Relaxed crystal structures

AgCuCdSnSe4 (I-4), relaxed in r2SCAN:
{"group": "I-4", "cell": {"a": 5.86, "c": 12.201}, "sites": [["Ag", "2a", 0, 0, 0], ["Cu", "2c", 0, 0.5, 0.25], ["Cd", "2b", 0, 0, 0.5], ["Sn", "2d", 0, 0.5, 0.75], ["Se", "8g", 0.237, 0.2598, 0.1343]]}

Cu2CdSnS4 (Pmn21), relaxed in r2SCAN:
{"group": "Pmn2_1", "cell": {"a": 7.85, "b": 6.716, "c": 6.427}, "sites": [["Cu", "4b", 0.2503, 0.1685, 0], ["Cd", "2a", 0, 0.3332, 0.5015], ["Sn", "2a", 0, 0.6741, 0.9993], ["S", "2a", 0, 0.3237, 0.898], ["S", "2a", 0, 0.6947, 0.3788], ["S", "4b", 0.2432, 0.8528, 0.8574]]}

AgCuCdGeSe4 (I-4), relaxed in r2SCAN:
{"group": "I-4", "cell": {"a": 5.884, "c": 11.395}, "sites": [["Ag", "2a", 0, 0, 0], ["Cu", "2b", 0, 0, 0.5], ["Cd", "2c", 0, 0.5, 0.25], ["Ge", "2d", 0, 0.5, 0.75], ["Se", "8g", 0.2129, 0.2544, 0.6226]]}

AgCuCdSiSe4 (Pc), relaxed in r2SCAN:
{"group": "Pn", "cell": {"a": 8.106, "b": 7.012, "c": 6.736, "beta": 90.21}, "sites": [["Cu", "2a", 0.2519, 0.184, 0], ["Ag", "2a", 0.7437, 0.172, -0.0091], ["Cd", "2a", -0.0007, 0.6466, 0.0089], ["Si", "2a", -0.0021, 0.3232, 0.5086], ["Se", "2a", 0.0118, 0.3035, 0.169], ["Se", "2a", 0.9846, 0.6333, 0.6127], ["Se", "2a", 0.2257, 0.1782, 0.6444], ["Se", "2a", 0.7707, 0.1491, 0.6052]]}

Cu2CdGeTeSe3 (Cm), relaxed in r2SCAN:
{"group": "Cm", "cell": {"a": 8.322, "b": 8.295, "c": 6.974, "beta": 125.83}, "sites": [["Cu", "4b", 0, 0.2372, 0], ["Cd", "2a", 0.494, 0, 0.4761], ["Ge", "2a", 0.9785, 0, 0.4825], ["Te", "2a", 0.3636, 0, 0.7671], ["Se", "2a", 0.8884, 0, 0.7547], ["Se", "4b", 0.3553, 0.2703, 0.2167]]}
